Relaxed structures: amorphous As26Ge20P14Te40

A learned potential made each cell by melting and quenching, and DFT then relaxed it at 0 K.

A cell of the glass, with its volume free (As26Ge20P14Te40), relaxed in r2SCAN+rVV10:
100
Lattice="14.2367 0 0 0 14.2367 0 0 0 14.2367" pbc="T T T"
Te 2.372 9.821 0.049
Te 10.2 11.079 0.149
P 9.65 5.23 0.625
Te 0.66 2.143 0.813
Te 4.212 0.329 1.034
Ge 12.912 0.437 1.036
P 12.827 5.312 0.96
As 8.026 9.822 1.156
As 12.932 8.981 1.315
As 6.457 11.7 1.327
P 3.2 3.912 1.433
P 14.178 6.994 1.39
Te 7.409 5.949 1.714
As 10.746 8.026 1.815
Ge 0.879 11.287 1.754
As 7.055 3.373 2.145
As 2.598 6.031 2.225
P 11.077 5.757 2.284
Te 8.317 14.139 2.349
As 13.652 3.668 2.549
Te 4.968 9.757 2.494
Ge 4.852 3.855 3.091
Te 2.517 12.71 3.23
P 13.85 9.984 3.277
As 12.291 14.076 3.301
Te 10.365 1.98 3.532
P 1.1 4.921 3.723
Te 4.791 6.401 3.772
As 1.486 8.567 3.803
Te 9.614 10.84 4.205
P 13.919 1.171 4.291
Ge 8.665 7.027 4.283
As 7.877 2.873 4.394
As 14.05 6.762 4.455
Ge 8.199 12.982 4.649
Te 4.041 2.188 4.905
Ge 5.229 9.993 5.1
Ge 0.857 13.555 5.132
As 11.856 3.578 5.371
P 8.353 4.857 5.517
Ge 1.967 3.643 5.662
P 7.036 8.37 5.853
Te 10.901 7.785 6.007
Te 5.982 12.371 5.954
Te 2.68 9.658 6.081
Te 13.254 11.998 6.121
Te 9.686 0.252 6.182
P 12.927 1.623 6.205
Ge 8.987 9.611 6.404
As 6.232 4.993 6.513
Ge 0.422 6.618 6.832
Te 2.859 5.806 6.929
As 9.914 3.857 7.065
Te 2.303 0.163 7.151
Ge 0.624 2.375 7.472
As 13.324 4.822 7.824
Ge 11.098 5.883 7.907
Te 14.136 8.977 7.875
Te 6.562 7.194 8.01
Te 6.29 2.926 8.17
Ge 13.652 13.518 8.312
Ge 9.015 10.976 8.479
As 9.031 13.434 8.526
Ge 11.335 1.873 9.155
P 11.242 13.678 9.241
Te 2.97 11.272 9.258
Ge 8.225 4.273 9.58
Te 6.727 10.542 9.709
Te 5.688 0.016 9.846
Ge 0.675 7.763 10.048
Te 11.063 10.248 9.961
Te 0.373 11.616 10.13
Te 3.735 4.005 10.179
Te 10.216 6.809 10.202
Te 14.216 5.15 10.305
Te 3.114 8.688 10.533
Te 9.227 2.103 10.876
Te 13.282 2.164 10.972
Ge 4.326 1.744 11.213
As 11.317 12.541 11.283
Te 2.14 0.526 11.895
As 8.286 10.19 11.866
Te 6.22 7.134 11.987
Te 13.309 8.74 12.073
Te 7.425 4.66 12.158
As 11.853 6.338 12.297
As 5.883 13.235 12.272
P 2.592 6.605 12.372
Ge 11.225 3.231 12.47
As 2.303 4.267 12.458
As 9.035 12.479 12.459
As 3.496 13.01 13.239
Te 6.036 1.454 13.342
As 6.424 9.98 13.548
Ge 0.959 7.725 13.646
As 9.967 7.316 13.745
P 4.288 4.314 13.825
Te 10.731 1.014 13.938
As 4.414 6.683 13.876
Te 13.896 12.551 14.059

A cell of the glass, with its volume free (As26Ge20P14Te40), relaxed in r2SCAN+rVV10:
100
Lattice="14.3127 0 0 0 14.3127 0 0 0 14.3127" pbc="T T T"
Te 0.259 1.909 0.003
P 4.728 7.353 0.016
Te 10.348 11.132 0.025
Te 5.168 3.894 0.238
As 12.141 2.924 0.265
P 1.883 5.649 0.649
P 14.044 6.044 0.578
Te 8.473 1.887 0.739
Te 6.751 12.837 0.847
Te 13.575 8.456 1.015
Ge 2.575 8.064 1.091
Ge 11.279 13.187 1.259
As 10.111 5.916 1.474
Te 7.648 9.177 1.562
Te 4.022 1.202 1.657
Te 2.876 10.981 1.704
Te 13.646 12.28 1.799
As 7.765 6.569 2.102
Ge 13.636 4.846 2.654
As 12.123 2.92 2.777
Te 1.802 4.01 2.755
Ge 5.323 11.689 2.885
Te 0.254 0.186 3.284
As 10.065 4.22 3.292
Te 9.942 13.676 3.416
Ge 13.261 8.837 3.769
Te 10.537 9.248 3.822
Te 3.149 6.858 3.852
Te 3.976 13.907 4.014
Te 6.037 3.328 4.06
P 13.017 6.406 4.358
As 4.271 9.189 4.421
Te 2.042 10.517 4.416
Ge 10.855 11.632 4.773
Ge 5.053 5.466 5.11
As 10.88 5.759 5.093
Te 7.542 11.51 5.191
Te 0.774 2.68 5.285
Te 6.948 7.224 5.598
As 13.156 11.676 5.639
As 13.338 14.174 5.566
Ge 4.108 1.931 5.756
As 7.754 1.05 6.071
As 0.34 5.891 6.089
As 11.818 3.861 6.444
Ge 4.345 12.615 6.548
As 8.006 3.543 6.598
Ge 5.062 8.73 6.702
As 9.654 11.952 6.903
P 5.984 10.889 6.997
As 0.921 13.517 7.027
Te 0.867 8.259 7.19
Te 9.873 0.215 7.371
Te 3.954 4.492 7.394
As 12.616 8.615 7.519
Te 5.723 0.472 7.676
P 13.264 5.057 7.815
P 12.145 11.963 7.762
Te 1.858 1.518 7.858
Te 10.05 3.5 8.399
Ge 6.385 4.296 8.426
As 9.994 6.627 8.632
Te 9.23 9.208 8.691
As 3.364 11.826 8.723
As 6.814 6.754 8.852
As 13.65 13.403 8.922
P 12.344 6.769 8.975
As 4.481 7.627 8.962
P 12.447 10.295 9.168
Ge 5.751 11.406 9.328
As 0.237 11.28 9.824
Te 2.793 13.948 10.098
P 5.192 9.347 10.459
Te 7.735 12.498 10.582
Te 6.327 3.032 10.749
Te 3.596 2.79 11.025
Ge 9.473 6.393 11.049
Ge 9.302 10.216 11.145
Te 0.537 4.695 11.2
As 7.008 6.539 11.317
Te 0.321 7.936 11.313
Te 0.087 1.911 11.57
P 6.992 8.872 11.631
Te 10.554 0.093 11.729
As 3.272 10.171 11.747
Te 10.059 3.961 11.817
Ge 11.304 11.835 11.984
P 3.927 6.816 12.34
Te 13.963 11.796 12.319
Ge 12.964 6.072 12.585
Te 10.629 8.145 12.553
P 2.323 8.247 12.795
Ge 2.992 4.708 12.983
As 5.235 13.061 13.034
P 4.465 10.919 13.585
Ge 6.049 9.191 13.821
Te 2.903 14.059 13.94
Ge 10.769 0.888 14.22
Ge 8.989 4.318 14.217
As 6.948 5.765 14.182

A cell of the glass, with its volume free (As26Ge20P14Te40), relaxed in r2SCAN+rVV10:
100
Lattice="14.4348 0 0 0 14.4348 0 0 0 14.4348" pbc="T T T"
Ge 1.455 4.268 0.52
Te 8.162 1.492 0.55
Ge 12.204 5.709 0.586
Te 14.301 2.217 1.038
Te 11.153 8.024 1.027
Te 3.925 11.787 1.011
P 6.201 12.807 1.144
Te 0.266 10.795 1.184
As 13.65 13.207 1.31
Te 10.702 3.771 1.47
Te 0.026 6.061 1.823
Te 8.741 10.286 1.815
As 5.325 2.593 1.875
Te 3.409 4.383 2.272
Te 2.927 8.236 2.517
Ge 1.979 1.527 3.002
Ge 4.809 10.109 2.953
Te 7.181 6.743 3.549
Te 0.687 13.578 3.486
Te 4.707 0.662 3.568
P 10.767 13.213 3.608
As 7.547 11.579 3.798
As 9.505 7.924 3.955
P 8.627 13.694 3.961
Te 8.326 2.557 4.235
P 11.183 11.259 4.613
Te 10.789 5.786 4.796
Ge 2.39 8.648 5.01
Te 1.368 3.049 5.214
As 7.902 4.99 5.349
As 12.09 14.287 5.295
Te 14.265 9.064 5.415
Te 3.662 10.977 5.417
P 9.16 10.91 5.463
Te 5.215 4.277 5.636
As 6.302 1.77 5.732
As 0.095 11.618 5.981
P 8.168 13.98 6.108
As 12.981 3.086 6.396
As 9.155 8.73 6.366
Te 5.8 9.107 6.386
P 12.222 12.174 6.382
Te 2.867 6.683 6.728
Ge 10.223 0.461 6.891
Te 13.756 5.541 7.013
P 11.454 8.701 6.987
P 8.667 12.09 7.199
Ge 2.203 1.642 7.276
P 0.123 0.238 7.449
As 11.228 6.393 7.365
Te 10.297 3.022 7.529
Te 7.349 6.826 7.916
Ge 5.989 4.598 8.192
As 7.042 10.559 8.174
Te 4.483 13.984 8.208
As 1.027 11.256 8.336
P 13.578 1.956 8.401
Te 7.213 2.351 8.501
Ge 2.424 8.597 8.561
As 4.893 11.498 9.002
P 0.604 13.425 9.209
Te 1.17 3.457 9.271
Te 11.215 9.597 9.35
Te 10.318 14.139 9.369
As 4.128 4.684 9.804
Ge 13.802 10.04 9.788
Ge 11.401 2.094 9.884
Te 0.329 7.588 10.036
Te 4.588 8.6 10.138
Ge 2.671 14.203 10.105
Te 9.171 5.325 10.451
As 13.306 13.302 10.788
As 4.708 2.519 10.888
As 2.227 1.955 11.216
Ge 4.997 6.385 11.373
Ge 5.495 11.9 11.39
As 8.999 3.04 11.648
Te 7.037 14.01 11.679
Te 8.25 9.102 11.809
Ge 7.43 6.625 11.924
As 14.14 11.272 11.908
Te 3.133 12.708 12.204
As 13.796 0.751 12.35
Te 12.575 4.937 12.553
As 1.96 4.977 12.673
Te 11.677 11.007 12.773
Ge 0.406 7.131 12.874
P 4.98 3.356 13.092
As 6.177 10.142 13.082
Te 11.362 0.498 13.322
Ge 10.863 3.092 13.334
Ge 7.349 3.462 13.434
Te 2.549 8.621 13.468
As 3.834 6.292 13.568
Ge 6.124 0.142 14.056
Ge 13.158 9.183 14.076
As 7.768 11.715 14.187
As 0.809 0.033 14.272
P 4.325 1.67 14.339
Te 7.75 5.847 14.382

A cell of the glass, with its volume free (As26Ge20P14Te40), relaxed in r2SCAN+rVV10:
100
Lattice="14.4036 0 0 0 14.4036 0 0 0 14.4036" pbc="T T T"
Te 10.539 12.532 0.09
Ge 2.501 12.814 0.067
Te 12.314 7.634 0.233
As 7.624 0.899 0.397
Ge 6.093 8.265 0.601
Te 6.472 12.841 0.608
Te 14.317 13.373 0.813
Ge 13.772 10.816 0.872
Te 8.36 9.322 1.326
Te 4.207 5.084 1.544
Te 10.743 1.916 1.689
Te 14.355 5.227 1.759
Te 7.952 4.519 1.9
Te 1.572 9.769 1.85
Ge 10.326 6.005 2.014
Ge 11.132 13.784 2.449
P 5.015 7.318 2.47
Te 0.565 2.577 2.554
Te 11.834 10.208 2.596
Te 2.625 13.865 2.581
Te 6.231 2.173 2.776
Ge 7.002 6.452 3.404
As 9.072 7.825 3.356
Ge 12.484 2.701 3.468
Te 8.873 14.147 3.73
As 4.975 14.377 3.673
Te 5.156 10.155 3.756
Te 11.737 5.096 4.138
Te 1.063 11.119 4.256
Ge 13.065 13.571 4.283
Te 1.972 7.264 4.639
Ge 13.042 10.024 4.924
Ge 5.846 12.364 5.005
Ge 3.099 9.522 5.215
As 4.555 4.428 5.318
Te 8.429 11.902 5.297
Te 1.364 1.014 5.72
Te 12.155 1.332 5.654
As 6.581 5.786 5.735
As 11.677 11.907 5.69
Ge 3.991 0.794 5.812
As 7.142 1.949 5.898
As 8.422 4.099 5.852
As 13.097 7.682 5.881
Te 10.343 7.52 6.315
Ge 2.95 5.865 6.607
As 5.055 2.703 7.006
Te 0.647 4.608 7.015
Te 4.547 13.031 7.205
Te 3.64 9.865 7.692
As 0.24 11.009 7.959
Te 7.961 0.636 8.146
Ge 12.351 4.318 8.238
Te 13.973 8.487 8.233
Te 12.309 12.271 8.193
As 8.399 4.623 8.285
P 10.413 5.885 8.267
Te 1.366 14.336 8.28
As 3.091 7.314 8.685
Te 7.699 10.366 8.759
Ge 9.4 2.506 9.139
Ge 1.169 5.593 9.445
As 11.809 2.17 9.508
Te 5.267 6.208 9.604
As 0.448 2.02 9.65
P 10.261 7.513 9.796
P 13.197 5.446 10.22
Ge 1.147 11.174 10.391
Te 9.812 11.089 10.465
Te 2.369 3.512 10.61
Ge 3.577 0.231 10.67
As 6.297 2.721 10.723
P 8.395 6.845 10.742
Ge 7.282 8.937 10.925
Te 3.624 11.906 10.904
P 12.156 7.273 10.984
P 7.507 13.821 11.242
P 8.556 2.645 11.375
Te 13.703 12.634 11.5
As 5.078 8.096 11.571
Ge 0.129 0.685 11.736
P 5.794 0.663 11.731
P 11.615 2.908 11.734
P 13.213 4.389 12.14
Te 0.993 9.079 12.05
As 10.948 14.01 12.34
P 8.774 0.695 12.48
As 6.46 12.029 12.519
As 8.359 10.4 12.589
As 11.505 5.941 12.822
As 5.806 3.747 13.003
Te 2.367 0.87 13.126
As 8.418 6.531 13.07
As 13.06 9.76 13.108
As 12.571 1.351 13.184
P 6.071 6.73 13.211
As 8.249 3.989 13.418
P 5.607 1.473 13.827
Te 4.649 10.115 14.036
Te 2.027 5.573 14.345

A cell of the glass, with its volume free (As26Ge20P14Te40), relaxed in r2SCAN+rVV10:
100
Lattice="14.3811 0 0 0 14.3811 0 0 0 14.3811" pbc="T T T"
P 3.226 0.644 0.088
P 1.322 5.792 0.203
As 4.493 4.13 0.529
Te 2.624 11.565 0.531
Te 10.167 7.955 0.643
Te 10.928 13.433 0.684
As 6.242 2.372 0.814
Te 13.095 10.64 0.753
Ge 7.763 4.3 0.979
Ge 12.289 6.536 0.976
As 3.884 7.255 1.015
As 8.885 0.678 1.131
As 6.298 7.995 1.234
Te 11.709 4.039 1.566
Ge 0.504 11.964 2.088
Ge 2.616 0.579 2.387
As 7.97 11.074 2.351
As 0.236 14.365 2.644
Ge 7.951 13.545 2.821
Te 2.683 8.599 2.933
Ge 9.93 1.935 3.056
As 11.554 12.601 3.134
P 8.271 4.889 3.172
As 5.89 2.328 3.302
Te 13.117 7.452 3.299
As 4.051 13.164 3.332
Te 10.246 10.374 3.427
Te 5.907 5.652 3.601
Te 2.829 2.853 3.683
P 1.061 6.622 3.665
As 6.043 0.01 4.175
P 8.033 2.956 4.159
Te 0.206 10.886 4.44
Te 0.071 3.065 4.524
Te 5.476 9.884 4.493
Te 9.88 14.006 4.619
Ge 0.647 13.533 4.988
As 3.051 13.442 5.595
As 7.278 6.822 5.713
Te 7.389 11.586 5.838
Te 11.019 4.766 5.871
Te 0.831 7.207 6.082
Ge 2.626 10.949 6.11
As 5.218 8.058 6.325
As 11.684 2.113 6.474
Te 3.079 5.286 6.626
Te 12.884 13.601 6.749
Te 5.367 3.381 6.854
Ge 1.097 3.553 6.913
Te 9.516 8.082 7.349
Te 9.242 1.615 7.584
Ge 9.13 4.235 7.677
As 6.879 5.316 7.719
Ge 12.499 6.072 7.882
As 8.385 10.376 7.92
Te 2.084 1.358 7.983
Te 13.541 9.725 7.98
As 0.965 11.614 8.041
Ge 6.137 9.382 8.177
Te 4.767 11.615 8.233
P 13.973 4.265 8.549
Ge 14.092 0.556 8.669
As 12.521 2.495 8.834
Te 6.171 0.886 8.912
Te 10.758 13.139 9.02
Te 2.857 8.026 9.438
Ge 2.669 10.627 9.46
Ge 11.964 10.919 9.714
Te 10.474 5.185 9.795
As 7.458 13.102 9.841
Ge 8.987 7.494 10.023
Te 5.549 7.919 10.24
P 14.237 13.704 10.833
Te 3.244 2.798 11.192
Te 10.78 9.14 11.227
Ge 5.659 1.746 11.359
P 1.999 13.481 11.492
Te 7.238 3.883 11.594
As 0.136 6.644 11.641
Te 5.603 12.417 11.581
P 0.514 10.207 11.65
P 2.405 11.321 11.67
As 13.159 11.775 11.713
Te 8.834 14.348 11.719
Te 14.169 4.014 11.769
Te 13.288 0.937 12.406
P 2.283 6.329 12.622
As 5.354 5.303 12.844
As 6.507 0.03 13.018
Ge 9.121 6.584 12.981
As 3.116 8.404 13.323
Te 6.397 9.581 13.486
Ge 2.761 2.824 13.742
Te 9.874 3.882 13.792
As 1.363 13.772 13.778
P 14.093 7.127 13.901
Ge 0.859 9.501 13.9
P 0.592 3.731 14.178
P 7.029 6.222 14.229
Te 8.563 11.253 14.209

A cell of the glass, with its volume free (As26Ge20P14Te40), relaxed in r2SCAN+rVV10:
100
Lattice="14.5388 0 0 0 14.5388 0 0 0 14.5388" pbc="T T T"
Te 6.605 12.168 0.007
Ge 4.049 11.751 0.214
As 8.087 4.533 0.749
Te 13.203 8.299 0.91
As 6.746 0.147 1.054
Te 10.556 5.324 1.183
As 2.482 13.396 1.218
Te 12.486 13.368 1.194
Ge 11.38 1.339 1.323
Te 3.117 9.729 1.607
P 3.398 2.241 1.75
Te 13.868 2.959 1.91
As 4.704 5.309 1.858
Ge 10.76 8.582 2.096
P 4.021 0.22 2.305
As 7.013 6.178 2.303
As 6.853 2.66 2.635
As 1.817 11.562 2.962
As 11.441 10.817 3.146
P 9.149 13.067 3.111
Ge 1.568 2.742 3.198
P 4.704 3.35 3.206
Te 7.812 9.463 3.15
P 7.043 13.772 3.237
P 10.046 1.516 3.37
Ge 13.802 7.076 3.529
Te 3.256 6.722 3.574
Ge 10.068 5.002 3.727
As 7.606 4.686 4.168
P 7.292 1.118 4.325
P 0.202 9.185 4.353
As 9.38 11.131 4.444
Te 11.189 7.286 4.513
P 10.356 14.224 4.527
Ge 3.548 0.172 4.634
Ge 2.092 4.668 4.643
Te 11.411 3.054 4.816
Ge 12.907 10.468 5.041
Te 3.559 12.078 5.034
As 1.43 1.288 5.261
Te 6.288 9.03 5.39
Te 14.387 5.489 5.573
Te 14.027 12.777 5.61
Te 5.541 0.999 6.115
As 8.853 0.207 6.391
Te 8.035 7.115 6.418
Te 1.246 8.946 6.617
Te 2.572 3.134 6.752
Ge 1.472 11.547 6.792
Te 11.646 9.773 7.258
Te 4.204 6.73 7.418
As 8.51 12.505 7.387
As 9.022 3.313 7.584
As 10.964 12.279 7.687
As 10.558 1.338 7.895
As 6.49 5.592 7.971
Ge 4.213 13.106 8.127
As 12.39 4.534 8.276
Te 4.781 10.483 8.43
As 10.098 5.188 8.852
Te 13.805 6.564 9.077
As 2.019 12.178 9.117
Te 8.462 9.005 9.322
Te 0.225 14.116 9.376
Ge 8.006 13.689 9.522
As 2.096 1.352 9.715
P 8.027 2.759 9.718
Te 4.317 4.059 9.838
Ge 2.949 6.408 9.836
P 9.395 1.031 9.946
Te 12.881 2.522 9.91
Ge 7.013 6.966 10.011
As 0.769 3.437 10.12
Te 5.57 14.215 10.195
Te 11.203 12.113 10.329
P 9.529 4.026 10.847
Ge 5.229 10.308 10.974
Te 4.914 7.666 11.451
Ge 7.712 10.312 11.454
As 8.905 12.483 11.487
P 8.375 5.752 11.633
Ge 13.337 7.06 11.61
As 11.396 8.588 11.62
Te 2.859 0.893 12.241
Ge 3.961 3.317 12.299
Te 0.927 8.395 12.267
Te 3.209 11.312 12.302
Te 14.102 10.882 12.523
Ge 0.555 3.738 12.589
As 9.896 7.101 12.923
Te 12.383 13.756 12.9
Te 6.376 2.814 13.11
Te 12.869 4.962 13.059
P 6.965 5.253 13.289
Te 2.56 5.173 13.482
Te 8.185 8.935 13.688
As 11.984 9.932 13.69
Te 0.546 1.664 14.188
Ge 10.287 12.642 14.188
Te 9.106 0.675 14.374
